Relaxed structures from a DFT study of gaseous Ir(allyl)2; name: bis(allyl)iridium

They can include metastable forms and fragments. An ion may have rearranged or come apart. Learned potentials proposed many of the starting structures.

The neutral form of Ir(allyl)2 (6 C, 10 H and 1 Ir atoms, doublet), relaxed in ωB97X-D3(BJ):
17
pbc="F F F"
Ir 0.105 0.164 -0.27
C 0.267 -1.894 -0.848
C 1.555 -1.286 -0.724
C 1.904 -0.687 0.528
H -0.136 -2.495 -0.024
H -0.062 -2.212 -1.842
H 2.152 -1.074 -1.619
H 2.82 -0.09 0.578
H 1.636 -1.186 1.466
C -0.369 1.734 1.11
C -1.274 1.724 0.003
C -2.008 0.525 -0.26
H -0.656 1.26 2.056
H 0.304 2.59 1.22
H -1.227 2.516 -0.753
H -2.43 -0.052 0.571
H -2.581 0.463 -1.191

The cation of Ir(allyl)2 (6 C, 10 H and 1 Ir atoms, charge +1, singlet), relaxed in ωB97X-D3(BJ):
17
pbc="F F F"
Ir -0.081 0.329 0.493
C -0.487 0.857 -1.448
C -1.696 0.237 -0.962
C -2.182 0.759 0.244
H 0.069 0.367 -2.255
H -0.437 1.957 -1.478
H -2.018 -0.746 -1.321
H -2.093 1.845 0.431
H -2.956 0.24 0.815
C 0.663 -1.579 0.366
C 1.813 -0.714 0.247
C 1.936 0.244 1.26
H 0.459 -2.048 1.342
H 0.38 -2.199 -0.491
H 2.349 -0.604 -0.702
H 1.648 -0.027 2.292
H 2.633 1.082 1.167

The anion of Ir(allyl)2 (6 C, 10 H and 1 Ir atoms, charge -1, singlet), relaxed in ωB97X-D3(BJ):
17
pbc="F F F"
Ir 0.004 -0.006 0.046
C 2.067 -0.38 -0.44
C 1.404 -1.522 0.134
C 0.234 -2.076 -0.495
H 2.206 -0.311 -1.529
H 2.886 0.062 0.14
H 1.672 -1.845 1.148
H -0.288 -2.876 0.044
H 0.19 -2.177 -1.59
C -2.102 0.43 0.082
C -1.312 1.392 0.805
C -0.269 2.125 0.138
H -2.448 0.653 -0.938
H -2.807 -0.174 0.666
H -1.373 1.421 1.902
H -0.432 2.519 -0.876
H 0.368 2.764 0.763
